Relaxed surfaces of Sc5Sn (Cmcm)

Miller indices refer to the conventional cell with roughly a = 19.4 Å, b = 11.2 Å, c = 5.2 Å. A slab's termination, or an adsorbate's site, needn't be the most stable one. Unless it was free, the lattice is the bulk crystal's, which may come from another functional.

A (001) slab (60 Sc and 12 Sn atoms, net moment 35.5 μB), relaxed in r2SCAN:
72
Lattice="11.0719 0 0 5.5359 9.8189 0 0 0 27.9005" pbc="T T F"
Sc 9.293 0 7.292
Sc 6.47 4.881 7.442
Sc 12.006 4.938 7.442
Sc 3.764 0 7.531
Sc 1.001 1.681 7.495
Sc 6.493 1.663 7.533
Sn 3.715 3.275 7.527
Sc 9.231 3.336 7.488
Sc 3.695 6.483 7.488
Sn 9.251 6.544 7.527
Sc 6.537 8.137 7.495
Sc 12.029 8.156 7.533
Sc 1.705 0 10.049
Sc 7.38 0 10.035
Sc 10.095 1.682 9.973
Sn 7.375 3.293 10.033
Sc 4.635 4.842 10.037
Sc 10.171 4.977 10.037
Sn 12.911 6.526 10.033
Sc 15.631 8.137 9.973
Sc 4.535 1.645 10.083
Sc 12.93 3.358 10.053
Sc 7.394 6.461 10.053
Sc 10.071 8.174 10.083
Sc 9.382 0 12.636
Sc 0.975 1.706 12.63
Sn 3.697 3.302 12.648
Sc 9.202 3.321 12.644
Sc 3.666 6.498 12.644
Sn 9.233 6.516 12.648
Sc 6.511 8.113 12.63
Sc 3.69 0 12.676
Sc 6.519 1.676 12.654
Sc 6.455 4.838 12.661
Sc 11.991 4.981 12.661
Sc 12.055 8.143 12.654
Sc 7.382 0 15.224
Sc 4.552 1.676 15.246
Sc 4.617 4.838 15.239
Sc 10.153 4.981 15.239
Sc 10.088 8.143 15.246
Sc 1.69 0 15.265
Sc 10.097 1.706 15.27
Sn 7.375 3.302 15.252
Sc 12.942 3.321 15.257
Sc 7.406 6.498 15.257
Sn 12.911 6.516 15.252
Sc 15.633 8.113 15.27
Sc 6.537 1.645 17.817
Sc 9.214 3.358 17.848
Sc 3.678 6.461 17.848
Sc 12.073 8.174 17.817
Sc 3.692 0 17.866
Sc 9.367 0 17.852
Sc 0.977 1.682 17.927
Sn 3.697 3.293 17.868
Sc 6.437 4.842 17.863
Sc 11.972 4.977 17.863
Sn 9.233 6.526 17.868
Sc 6.513 8.137 17.927
Sc 7.308 0 20.37
Sc 4.579 1.663 20.368
Sc 10.071 1.681 20.406
Sn 7.357 3.275 20.373
Sc 12.912 3.336 20.412
Sc 7.376 6.483 20.412
Sn 12.893 6.544 20.373
Sc 15.607 8.137 20.406
Sc 10.115 8.156 20.368
Sc 4.602 4.881 20.459
Sc 10.138 4.938 20.459
Sc 1.779 0 20.608
